Relaxed structures from a DFT study of Sc in place of Al at the 180° domain wall on (21-30) in wurtzite AlN

They can include metastable forms and reference structures, such as a clean host or a free molecule. Learned potentials proposed many of the starting structures, and made any amorphous part.

The defect with the wall at one place (Al107N108Sc), relaxed in r2SCAN+rVV10:
216
Lattice="9.9454 0 0 0 8.2116 0 -0.0002 2.931 27.5021" pbc="T T T"
N 2.641 0.239 0.383
N 7.612 0.241 0.386
Al 4.555 0.252 0.388
Al 9.526 0.252 0.395
N 0.155 1.983 0.724
Al 2.069 1.969 0.724
N 5.125 1.983 0.721
Al 7.04 1.971 0.725
N 2.637 5.527 1.402
Al 4.557 5.529 1.41
N 7.609 5.528 1.404
Al 9.528 5.53 1.413
N 0.168 7.278 1.72
Al 2.054 7.272 1.708
N 5.139 7.278 1.717
Al 7.025 7.272 1.71
N 2.651 2.589 2.394
Al 4.541 2.588 2.389
N 7.623 2.59 2.395
Al 9.513 2.588 2.391
N 0.165 4.34 2.733
Al 2.056 4.345 2.725
N 5.138 4.34 2.732
Al 7.028 4.346 2.726
N 2.646 7.867 3.405
Al 4.542 7.868 3.41
N 7.619 7.867 3.406
Al 9.515 7.868 3.411
N 0.16 1.414 3.746
Al 2.058 1.412 3.746
N 5.133 1.414 3.745
Al 7.03 1.412 3.747
N 2.647 4.93 4.42
Al 4.543 4.93 4.424
N 7.62 4.931 4.421
Al 9.516 4.93 4.424
N 0.161 6.689 4.756
Al 2.059 6.69 4.755
N 5.133 6.689 4.756
Al 7.031 6.69 4.755
N 2.647 1.999 5.438
Al 4.545 1.998 5.439
N 7.62 2 5.438
Al 9.518 1.999 5.438
N 0.161 3.758 5.773
Al 2.057 3.759 5.77
N 5.133 3.758 5.774
Al 7.029 3.759 5.77
N 2.647 7.275 6.448
Al 4.544 7.277 6.447
N 7.619 7.275 6.448
Al 9.517 7.277 6.446
N 0.16 0.822 6.788
Al 2.056 0.82 6.784
N 5.133 0.822 6.79
Al 7.029 0.821 6.784
N 2.652 4.348 7.462
Al 4.542 4.343 7.469
N 7.624 4.348 7.462
Al 9.515 4.343 7.467
N 0.165 6.099 7.795
Al 2.055 6.101 7.803
N 5.137 6.099 7.799
Al 7.027 6.101 7.803
N 2.654 1.41 8.477
Al 4.54 1.416 8.486
N 7.626 1.411 8.478
Al 9.512 1.416 8.485
N 0.152 3.161 8.787
Al 2.071 3.158 8.782
N 5.123 3.161 8.791
Al 7.042 3.159 8.783
N 2.64 6.705 9.471
Al 4.555 6.719 9.469
N 7.611 6.708 9.47
Al 9.526 6.72 9.463
N 0.155 8.448 9.809
Al 2.069 8.436 9.806
N 5.126 8.449 9.813
Al 7.04 8.438 9.806
Al 0.254 3.77 10.562
N 2.169 3.758 10.561
Al 5.227 3.77 10.568
N 7.14 3.759 10.562
Al 2.742 5.488 10.9
N 4.656 5.502 10.899
Al 7.713 5.49 10.898
N 9.628 5.501 10.885
Al 0.252 9.048 11.587
N 2.172 9.045 11.583
Al 5.225 9.048 11.593
N 7.144 9.046 11.583
Al 2.755 2.579 11.888
N 4.642 2.586 11.899
Al 7.728 2.58 11.887
N 9.613 2.584 11.889
Al 0.271 6.108 12.547
N 2.16 6.109 12.57
Al 5.24 6.107 12.567
N 7.128 6.109 12.567
Al 2.754 7.864 12.907
N 4.644 7.859 12.915
Al 7.724 7.863 12.905
N 9.616 7.854 12.904
Al 0.264 3.174 13.581
N 2.161 3.173 13.586
Al 5.24 3.176 13.593
N 7.136 3.174 13.587
Al 2.751 4.931 13.924
N 4.647 4.934 13.925
Al 7.725 4.934 13.919
N 9.622 4.939 13.889
Al 0.267 8.439 14.595
N 2.163 8.446 14.605
Al 5.238 8.448 14.608
N 7.134 8.446 14.601
Al 2.75 1.996 14.937
N 4.647 1.997 14.94
Al 7.723 1.993 14.936
N 9.621 1.977 14.915
Al 0.265 5.522 15.574
N 2.167 5.517 15.62
Al 5.237 5.526 15.613
N 7.125 5.53 15.605
Al 2.748 7.279 15.964
N 4.644 7.281 15.964
Al 7.723 7.281 15.96
N 9.626 7.279 15.964
Al 0.266 2.574 16.596
N 2.168 2.587 16.634
Al 5.236 2.576 16.636
N 7.124 2.571 16.631
N 9.571 4.303 16.821
Al 7.697 4.334 16.938
Al 2.782 4.344 16.969
N 4.68 4.345 16.973
N 7.128 7.875 17.647
Al 0.264 7.906 17.654
N 2.165 7.866 17.662
Al 5.237 7.872 17.654
Al 2.747 9.63 18
N 4.642 9.628 18
Al 7.725 9.631 17.996
N 9.627 9.664 17.992
Sc 0.197 4.928 18.675
N 2.271 4.929 18.677
Al 5.253 4.93 18.678
N 7.191 4.928 18.677
Al 2.781 6.701 19.02
N 4.68 6.699 19.02
Al 7.698 6.731 19.028
N 9.574 6.849 19.05
Al 0.262 10.178 19.724
N 2.165 10.207 19.701
Al 5.237 10.197 19.698
N 7.128 10.188 19.697
Al 2.781 3.75 20.045
N 4.68 3.752 20.043
Al 7.698 3.73 20.07
N 9.572 3.659 20.163
Al 0.267 7.296 20.744
N 2.168 7.274 20.715
Al 5.236 7.278 20.727
N 7.125 7.277 20.734
Al 2.751 9.036 21.062
N 4.645 9.037 21.061
Al 7.726 9.033 21.067
N 9.622 9.032 21.095
N 2.167 4.337 21.735
Al 5.236 4.342 21.745
Al 0.265 4.321 21.779
N 7.125 4.343 21.752
Al 2.749 6.099 22.074
N 4.644 6.101 22.076
Al 7.724 6.099 22.078
N 9.625 6.093 22.078
Al 0.263 9.625 22.776
N 2.163 9.621 22.758
Al 5.236 9.622 22.756
N 7.134 9.624 22.758
Al 2.753 3.168 23.094
N 4.647 3.169 23.095
Al 7.726 3.17 23.101
N 9.621 3.166 23.134
Al 0.264 6.686 23.774
N 2.162 6.684 23.768
Al 5.238 6.688 23.767
N 7.136 6.686 23.771
Al 2.753 8.442 24.105
N 4.65 8.445 24.109
Al 7.725 8.444 24.107
N 9.621 8.442 24.119
Al 0.269 3.755 24.812
N 2.16 3.76 24.787
Al 5.239 3.754 24.791
N 7.128 3.76 24.79
Al 2.756 5.513 25.127
N 4.645 5.511 25.121
Al 7.727 5.513 25.129
N 9.617 5.512 25.129
Al 0.269 9.038 25.814
N 2.156 9.033 25.799
Al 5.242 9.039 25.807
N 7.128 9.034 25.801
Al 2.74 10.781 26.107
N 4.659 10.784 26.114
Al 7.712 10.782 26.11
N 9.632 10.782 26.127
Al 0.255 6.132 26.797
N 2.17 6.117 26.796
Al 5.227 6.13 26.792
N 7.141 6.118 26.797
Al 2.741 7.848 27.128
Al 7.713 7.849 27.13
N 4.655 7.86 27.134
N 9.627 7.86 27.139

The defect with the wall at one place (Al107N108Sc), relaxed in r2SCAN+rVV10:
216
Lattice="9.9454 0 0 0 8.2116 0 -0.0002 2.931 27.5021" pbc="T T T"
N 2.645 0.241 0.368
N 7.617 0.24 0.367
Al 4.558 0.252 0.374
Al 9.531 0.251 0.368
N 0.157 1.983 0.692
Al 2.072 1.972 0.704
N 5.129 1.983 0.705
Al 7.043 1.97 0.706
N 2.641 5.528 1.389
Al 4.56 5.53 1.398
N 7.613 5.527 1.389
Al 9.533 5.529 1.393
N 0.172 7.277 1.695
Al 2.057 7.273 1.693
N 5.143 7.279 1.705
Al 7.03 7.272 1.694
N 2.656 2.591 2.373
Al 4.545 2.588 2.373
N 7.625 2.591 2.376
Al 9.514 2.59 2.353
N 0.169 4.336 2.71
Al 2.06 4.345 2.711
N 5.141 4.341 2.721
Al 7.031 4.345 2.713
N 2.648 7.867 3.393
Al 4.545 7.869 3.399
N 7.624 7.866 3.392
Al 9.521 7.867 3.387
N 0.163 1.42 3.695
Al 2.06 1.416 3.725
N 5.138 1.415 3.731
Al 7.034 1.412 3.73
N 2.651 4.928 4.408
Al 4.547 4.93 4.414
N 7.622 4.927 4.411
Al 9.518 4.92 4.401
N 0.163 6.67 4.721
Al 2.062 6.686 4.742
N 5.138 6.69 4.746
Al 7.035 6.689 4.743
N 2.66 2.012 5.411
Al 4.548 2.007 5.419
N 7.618 1.999 5.426
Al 9.52 2.003 5.38
N 0.159 3.76 5.77
Al 2.061 3.762 5.766
N 5.141 3.762 5.77
Al 7.037 3.761 5.77
N 2.66 7.264 6.437
Al 4.549 7.269 6.442
N 7.617 7.281 6.44
Al 9.518 7.267 6.402
N 0.214 0.784 6.627
Al 2.088 0.816 6.744
N 5.104 0.827 6.779
Al 7.003 0.825 6.775
N 7.62 4.347 7.468
N 2.657 4.357 7.453
Al 4.547 4.354 7.46
Al 9.521 4.388 7.46
N 0.158 6.145 7.798
Al 2.059 6.112 7.801
N 5.142 6.109 7.806
Al 7.037 6.111 7.806
N 2.594 1.41 8.483
Al 4.532 1.412 8.484
N 7.513 1.411 8.483
Sc 9.587 1.41 8.48
Al 2.087 3.213 8.834
N 5.104 3.182 8.826
Al 7.003 3.183 8.826
N 0.211 3.33 8.856
N 2.656 6.669 9.502
Al 4.547 6.678 9.504
N 7.62 6.689 9.507
Al 9.523 6.66 9.53
N 5.104 8.446 9.849
Al 2.087 8.424 9.876
Al 7.003 8.444 9.851
N 0.213 8.352 9.968
N 2.66 3.759 10.54
Al 4.548 3.76 10.534
N 7.617 3.755 10.521
Al 9.518 3.778 10.549
N 0.162 5.514 10.9
Al 2.058 5.514 10.873
N 5.139 5.519 10.867
Al 7.034 5.518 10.868
N 7.618 9.03 11.541
N 2.659 9.037 11.559
Al 4.548 9.036 11.552
Al 9.52 9.015 11.585
N 0.159 2.575 11.884
Al 2.061 2.581 11.884
N 5.14 2.583 11.882
Al 7.036 2.581 11.88
N 2.65 6.105 12.564
Al 4.549 6.104 12.562
N 7.622 6.103 12.564
Al 9.521 6.107 12.582
N 0.163 7.859 12.94
Al 2.059 7.863 12.907
N 5.138 7.862 12.901
Al 7.031 7.861 12.9
N 2.648 3.167 13.577
Al 4.546 3.17 13.573
N 7.623 3.166 13.574
Al 9.52 3.168 13.58
N 0.163 4.924 13.925
Al 2.059 4.926 13.913
N 5.135 4.927 13.915
Al 7.031 4.924 13.911
Al 4.546 8.448 14.598
Al 9.515 8.448 14.618
N 2.656 8.453 14.596
N 7.624 8.453 14.593
N 0.167 1.994 14.934
Al 2.058 1.994 14.935
N 5.139 1.993 14.927
Al 7.029 1.995 14.933
N 2.656 5.516 15.607
Al 4.542 5.521 15.613
N 7.628 5.514 15.605
Al 9.515 5.52 15.62
N 0.152 7.264 15.933
Al 2.073 7.264 15.916
N 5.126 7.266 15.92
Al 7.044 7.263 15.913
N 2.643 2.6 16.603
Al 4.558 2.612 16.598
N 7.615 2.599 16.602
Al 9.53 2.613 16.603
N 0.157 4.341 16.945
Al 2.071 4.331 16.936
N 5.13 4.342 16.94
Al 7.044 4.33 16.935
Al 0.259 7.876 17.703
N 2.173 7.866 17.694
Al 5.229 7.876 17.696
N 7.143 7.864 17.691
Al 2.745 9.595 18.033
N 4.66 9.608 18.029
Al 7.716 9.594 18.032
N 9.63 9.607 18.032
Al 0.256 4.943 18.721
N 2.176 4.941 18.712
Al 5.228 4.942 18.719
N 7.148 4.939 18.711
Al 2.76 6.685 19.018
N 4.645 6.691 19.025
Al 7.731 6.684 19.017
N 9.617 6.69 19.029
Al 0.271 10.212 19.699
N 2.162 10.215 19.703
Al 5.244 10.212 19.698
N 7.134 10.214 19.703
Al 2.757 3.759 20.034
N 4.647 3.753 20.04
Al 7.729 3.758 20.033
N 9.62 3.753 20.041
Al 0.27 7.281 20.72
N 2.166 7.279 20.714
Al 5.243 7.281 20.718
N 7.138 7.279 20.713
Al 2.755 9.036 21.055
N 4.652 9.038 21.053
Al 7.727 9.036 21.054
N 9.624 9.038 21.054
Al 0.269 4.343 21.732
N 2.165 4.343 21.729
Al 5.242 4.342 21.732
N 7.138 4.343 21.728
Al 2.753 6.103 22.064
N 4.652 6.102 22.064
Al 7.726 6.103 22.063
N 9.624 6.102 22.064
Al 0.267 9.623 22.747
N 2.165 9.624 22.746
Al 5.239 9.623 22.747
N 7.138 9.624 22.746
Al 2.755 3.172 23.078
N 4.651 3.171 23.082
Al 7.728 3.172 23.078
N 9.624 3.171 23.081
Al 0.268 6.69 23.754
N 2.166 6.688 23.756
Al 5.241 6.69 23.756
N 7.138 6.687 23.756
Al 2.756 8.445 24.093
N 4.652 8.446 24.098
Al 7.729 8.444 24.092
N 9.625 8.446 24.096
Al 0.27 3.756 24.775
N 2.161 3.761 24.77
Al 5.242 3.756 24.777
N 7.133 3.761 24.77
Al 2.758 5.514 25.111
N 4.648 5.512 25.107
Al 7.73 5.514 25.111
N 9.62 5.512 25.104
Al 0.272 9.041 25.793
N 2.159 9.035 25.786
Al 5.245 9.04 25.795
N 7.131 9.034 25.785
Al 2.742 10.784 26.091
N 4.662 10.786 26.1
Al 7.713 10.783 26.09
N 9.633 10.785 26.096
Al 0.259 6.133 26.771
N 2.174 6.12 26.778
Al 5.229 6.131 26.777
N 7.144 6.118 26.779
Al 7.715 7.849 27.114
Al 2.745 7.85 27.114
N 4.659 7.861 27.121
N 9.629 7.86 27.117

The defect with the wall at one place (Al107N108Sc), relaxed in r2SCAN+rVV10:
216
Lattice="9.9454 0 0 0 8.2116 0 -0.0002 2.931 27.5021" pbc="T T T"
N 2.643 0.24 0.373
N 7.615 0.241 0.374
Al 4.557 0.252 0.379
Al 9.529 0.252 0.379
N 0.156 1.983 0.712
Al 2.07 1.97 0.715
N 5.128 1.983 0.713
Al 7.043 1.97 0.716
N 2.639 5.527 1.393
Al 4.559 5.529 1.402
N 7.611 5.527 1.394
Al 9.531 5.53 1.401
N 0.169 7.278 1.706
Al 2.056 7.272 1.698
N 5.142 7.278 1.708
Al 7.028 7.272 1.699
N 2.653 2.589 2.385
Al 4.543 2.587 2.381
N 7.626 2.59 2.386
Al 9.516 2.587 2.38
N 0.168 4.34 2.719
Al 2.058 4.346 2.715
N 5.14 4.34 2.722
Al 7.03 4.346 2.716
N 2.649 7.866 3.395
Al 4.545 7.868 3.401
N 7.621 7.866 3.396
Al 9.517 7.868 3.399
N 0.163 1.413 3.734
Al 2.06 1.411 3.736
N 5.136 1.413 3.737
Al 7.033 1.411 3.738
N 2.65 4.93 4.409
Al 4.546 4.93 4.414
N 7.622 4.931 4.41
Al 9.518 4.93 4.409
N 0.163 6.689 4.745
Al 2.062 6.689 4.746
N 5.136 6.689 4.748
Al 7.034 6.69 4.748
N 2.65 1.998 5.428
Al 4.548 1.997 5.43
N 7.622 1.999 5.43
Al 9.521 1.997 5.426
N 0.164 3.757 5.752
Al 2.06 3.758 5.757
N 5.137 3.757 5.763
Al 7.032 3.758 5.759
N 2.649 7.274 6.44
Al 4.547 7.276 6.441
N 7.622 7.274 6.442
Al 9.519 7.276 6.437
N 0.161 0.821 6.777
Al 2.057 0.819 6.774
N 5.137 0.821 6.782
Al 7.034 0.821 6.779
N 2.658 4.349 7.447
Al 9.517 4.342 7.442
Al 4.546 4.343 7.456
N 7.625 4.347 7.451
N 0.166 6.093 7.785
Al 2.057 6.098 7.794
N 5.14 6.098 7.794
Al 7.03 6.1 7.797
N 2.659 1.407 8.466
Al 4.543 1.414 8.477
N 7.628 1.412 8.477
Al 9.517 1.416 8.477
N 0.167 3.164 8.749
Al 2.083 3.158 8.767
N 5.119 3.161 8.782
Al 7.039 3.163 8.774
N 2.641 6.697 9.465
Al 4.553 6.713 9.465
N 7.615 6.705 9.466
Al 9.529 6.709 9.454
N 0.171 8.428 9.781
Al 2.081 8.432 9.794
N 5.121 8.445 9.807
Al 7.036 8.433 9.803
Al 0.251 3.776 10.515
N 7.125 3.776 10.548
N 2.171 3.756 10.554
Al 5.222 3.779 10.558
Al 2.735 5.491 10.905
N 4.648 5.506 10.905
Al 7.712 5.496 10.905
N 9.632 5.506 10.903
Al 0.251 9.036 11.546
N 2.177 9.047 11.575
Al 5.218 9.039 11.59
N 7.126 9.033 11.583
N 9.559 2.542 11.731
Al 7.698 2.57 11.848
Al 2.782 2.579 11.879
N 4.669 2.587 11.894
Al 0.265 6.149 12.571
N 2.159 6.11 12.582
Al 5.238 6.115 12.57
N 7.122 6.122 12.57
Al 2.746 7.872 12.915
N 4.635 7.864 12.924
Al 7.724 7.874 12.915
N 9.62 7.901 12.915
Sc 0.194 3.172 13.59
N 2.267 3.172 13.594
Al 5.252 3.175 13.6
N 7.19 3.172 13.595
Al 2.779 4.942 13.94
N 4.678 4.943 13.94
Al 7.696 4.973 13.948
N 9.572 5.091 13.969
Al 0.261 8.419 14.646
N 2.162 8.447 14.62
Al 5.236 8.437 14.621
N 7.126 8.428 14.619
Al 2.777 1.992 14.962
N 4.678 1.994 14.961
Al 7.696 1.973 14.987
N 9.571 1.903 15.079
N 2.166 5.515 15.635
Al 5.234 5.52 15.647
Al 0.265 5.538 15.663
N 7.123 5.519 15.654
Al 2.749 7.278 15.981
N 4.643 7.278 15.981
Al 7.725 7.274 15.987
N 9.62 7.273 16.014
Al 0.264 2.564 16.698
N 2.166 2.578 16.655
Al 5.235 2.584 16.665
N 7.124 2.584 16.672
Al 2.748 4.341 16.994
N 4.643 4.343 16.995
Al 7.723 4.341 16.997
N 9.624 4.335 16.997
Al 0.263 7.867 17.693
N 2.162 7.862 17.676
Al 5.236 7.863 17.674
N 7.133 7.865 17.677
Al 2.751 9.62 18.016
N 4.646 9.621 18.015
Al 7.724 9.622 18.023
N 9.62 9.618 18.053
Al 0.263 4.928 18.693
N 2.161 4.929 18.687
Al 5.237 4.929 18.687
N 7.135 4.929 18.69
Al 2.751 6.688 19.027
N 4.648 6.688 19.027
Al 7.723 6.689 19.029
N 9.62 6.685 19.037
Al 0.266 10.209 19.727
N 2.164 10.209 19.709
Al 5.236 10.208 19.707
N 7.132 10.209 19.712
Al 2.752 3.757 20.042
N 4.648 3.757 20.041
Al 7.723 3.756 20.044
N 9.621 3.757 20.048
Al 0.264 7.275 20.726
N 2.162 7.276 20.72
Al 5.237 7.276 20.719
N 7.135 7.276 20.721
Al 2.752 9.034 21.061
N 4.649 9.034 21.06
Al 7.723 9.035 21.062
N 9.621 9.032 21.071
Al 0.265 4.344 21.738
N 2.162 4.344 21.734
Al 5.237 4.343 21.734
N 7.134 4.344 21.735
Al 2.752 6.102 22.073
N 4.649 6.101 22.072
Al 7.724 6.102 22.073
N 9.621 6.101 22.077
Al 0.265 9.621 22.759
N 2.163 9.622 22.753
Al 5.237 9.621 22.753
N 7.135 9.622 22.754
Al 2.753 3.171 23.084
N 4.649 3.17 23.086
Al 7.725 3.171 23.085
N 9.622 3.17 23.089
Al 0.266 6.689 23.765
N 2.163 6.687 23.765
Al 5.238 6.689 23.762
N 7.135 6.687 23.765
Al 2.754 8.444 24.1
N 4.65 8.446 24.104
Al 7.726 8.444 24.101
N 9.622 8.445 24.108
Al 0.268 3.755 24.784
N 2.159 3.76 24.776
Al 5.24 3.755 24.782
N 7.131 3.76 24.776
Al 2.756 5.513 25.119
N 4.646 5.511 25.114
Al 7.728 5.513 25.12
N 9.618 5.511 25.116
Al 0.271 9.04 25.803
N 2.157 9.034 25.793
Al 5.243 9.04 25.801
N 7.129 9.034 25.793
Al 2.74 10.783 26.097
N 4.66 10.785 26.105
Al 7.713 10.783 26.098
N 9.632 10.785 26.106
Al 0.256 6.13 26.785
N 2.171 6.118 26.787
Al 5.228 6.13 26.784
N 7.143 6.117 26.788
Al 2.743 7.849 27.12
Al 7.714 7.849 27.121
N 4.656 7.86 27.126
N 9.628 7.86 27.126

The defect with the wall at one place (Al107N108Sc), relaxed in r2SCAN+rVV10:
216
Lattice="9.9454 0 0 0 8.2116 0 -0.0002 2.931 27.5021" pbc="T T T"
N 2.641 0.24 0.374
N 7.614 0.241 0.374
Al 4.555 0.252 0.379
Al 9.528 0.252 0.379
N 0.154 1.983 0.712
Al 2.069 1.97 0.715
N 5.127 1.983 0.712
Al 7.041 1.97 0.715
N 2.638 5.527 1.394
Al 4.557 5.53 1.402
N 7.61 5.528 1.393
Al 9.53 5.53 1.401
N 0.168 7.278 1.707
Al 2.054 7.272 1.699
N 5.14 7.278 1.708
Al 7.026 7.272 1.699
N 2.651 2.59 2.385
Al 4.541 2.588 2.38
N 7.624 2.59 2.384
Al 9.514 2.588 2.379
N 0.166 4.341 2.72
Al 2.057 4.346 2.717
N 5.138 4.341 2.723
Al 7.029 4.346 2.716
N 2.647 7.866 3.396
Al 4.543 7.868 3.401
N 7.619 7.866 3.395
Al 9.516 7.868 3.4
N 0.161 1.413 3.732
Al 2.058 1.411 3.735
N 5.134 1.414 3.734
Al 7.03 1.412 3.735
N 2.647 4.931 4.412
Al 4.543 4.931 4.414
N 7.62 4.932 4.41
Al 9.516 4.931 4.41
N 0.161 6.69 4.747
Al 2.059 6.69 4.748
N 5.133 6.69 4.75
Al 7.032 6.691 4.747
N 2.648 1.998 5.426
Al 4.545 1.998 5.426
N 7.62 2 5.426
Al 9.517 1.997 5.423
N 0.162 3.755 5.753
Al 2.059 3.756 5.762
N 5.133 3.757 5.763
Al 7.029 3.758 5.759
N 2.646 7.276 6.444
Al 4.546 7.277 6.444
N 7.62 7.278 6.442
Al 9.518 7.277 6.441
N 0.16 0.825 6.775
Al 2.055 0.825 6.775
N 5.135 0.826 6.779
Al 7.031 0.826 6.776
N 7.619 4.344 7.448
Al 9.516 4.343 7.437
N 2.647 4.34 7.455
Al 4.542 4.345 7.452
N 0.159 6.096 7.79
Al 2.055 6.096 7.79
N 5.133 6.101 7.797
Al 7.029 6.1 7.789
N 2.652 1.414 8.466
Al 4.541 1.411 8.472
N 7.625 1.417 8.472
Al 9.519 1.408 8.473
N 0.166 3.171 8.782
Al 2.057 3.168 8.814
N 5.133 3.167 8.801
Al 7.019 3.172 8.799
N 2.653 6.678 9.487
Al 4.536 6.694 9.493
N 7.627 6.693 9.482
Al 9.515 6.687 9.487
N 0.169 8.42 9.777
Al 2.084 8.431 9.786
N 5.115 8.441 9.799
Al 7.037 8.438 9.791
Al 9.497 3.794 10.431
N 2.653 3.765 10.486
Al 4.571 3.79 10.477
N 7.581 3.793 10.465
N 0.151 5.512 10.83
Al 2.071 5.494 10.824
N 5.118 5.526 10.828
Al 7.03 5.521 10.817
Al 0.259 9.033 11.542
N 2.18 9.036 11.57
Al 5.224 9.04 11.581
N 7.127 9.025 11.574
N 9.579 2.519 11.764
Al 2.782 2.549 11.914
N 4.698 2.575 11.91
Al 7.684 2.552 11.877
N 2.175 6.111 12.604
Al 5.224 6.126 12.608
N 7.135 6.128 12.593
Al 0.252 6.157 12.605
Al 2.752 7.861 12.912
N 4.635 7.87 12.923
Al 7.731 7.868 12.91
N 9.621 7.903 12.914
Sc 0.204 3.174 13.586
N 2.271 3.17 13.598
Al 5.259 3.174 13.596
N 7.187 3.175 13.598
Al 2.783 4.941 13.936
N 4.676 4.937 13.944
Al 7.7 4.974 13.943
N 9.569 5.087 13.974
Al 0.264 8.424 14.647
N 2.166 8.448 14.618
Al 5.241 8.443 14.621
N 7.13 8.432 14.615
Al 2.781 1.99 14.967
N 4.681 1.996 14.963
Al 7.701 1.973 14.989
N 9.575 1.905 15.079
N 2.169 5.512 15.635
Al 5.237 5.519 15.65
Al 0.269 5.537 15.666
N 7.125 5.518 15.653
Al 2.75 7.276 15.978
N 4.646 7.278 15.979
Al 7.726 7.274 15.983
N 9.623 7.274 16.012
Al 0.266 2.564 16.698
N 2.168 2.578 16.656
Al 5.238 2.584 16.666
N 7.127 2.585 16.673
Al 2.75 4.341 16.994
N 4.645 4.343 16.996
Al 7.725 4.342 16.997
N 9.626 4.335 16.999
Al 0.265 7.867 17.692
N 2.163 7.862 17.674
Al 5.238 7.863 17.673
N 7.135 7.865 17.675
Al 2.753 9.619 18.017
N 4.648 9.62 18.015
Al 7.726 9.622 18.023
N 9.622 9.618 18.052
Al 0.265 4.928 18.695
N 2.162 4.929 18.688
Al 5.239 4.929 18.688
N 7.137 4.93 18.69
Al 2.752 6.688 19.027
N 4.65 6.688 19.026
Al 7.724 6.689 19.028
N 9.621 6.686 19.036
Al 0.268 10.209 19.727
N 2.165 10.209 19.71
Al 5.237 10.208 19.707
N 7.133 10.209 19.712
Al 2.753 3.757 20.042
N 4.649 3.757 20.041
Al 7.724 3.756 20.044
N 9.622 3.757 20.049
Al 0.265 7.275 20.726
N 2.163 7.276 20.72
Al 5.238 7.276 20.719
N 7.135 7.276 20.721
Al 2.753 9.034 21.061
N 4.649 9.034 21.06
Al 7.724 9.035 21.062
N 9.622 9.032 21.071
Al 0.265 4.344 21.738
N 2.163 4.344 21.734
Al 5.238 4.343 21.734
N 7.135 4.344 21.735
Al 2.752 6.102 22.072
N 4.649 6.101 22.071
Al 7.724 6.102 22.073
N 9.621 6.101 22.076
Al 0.265 9.621 22.759
N 2.163 9.622 22.753
Al 5.237 9.621 22.753
N 7.135 9.622 22.754
Al 2.753 3.171 23.084
N 4.649 3.17 23.086
Al 7.726 3.17 23.085
N 9.622 3.17 23.089
Al 0.266 6.689 23.765
N 2.163 6.687 23.764
Al 5.238 6.689 23.762
N 7.135 6.687 23.764
Al 2.754 8.444 24.1
N 4.65 8.446 24.104
Al 7.726 8.444 24.1
N 9.622 8.445 24.108
Al 0.267 3.755 24.784
N 2.159 3.76 24.776
Al 5.24 3.755 24.782
N 7.131 3.76 24.776
Al 2.756 5.513 25.119
N 4.645 5.511 25.114
Al 7.728 5.513 25.119
N 9.618 5.511 25.116
Al 0.27 9.04 25.803
N 2.156 9.034 25.793
Al 5.243 9.04 25.801
N 7.128 9.034 25.793
Al 2.74 10.783 26.097
N 4.659 10.786 26.105
Al 7.712 10.783 26.098
N 9.632 10.785 26.106
Al 0.255 6.131 26.785
N 2.17 6.118 26.787
Al 5.227 6.13 26.784
N 7.142 6.118 26.787
Al 2.741 7.848 27.12
Al 7.713 7.849 27.12
N 4.655 7.86 27.126
N 9.628 7.86 27.126
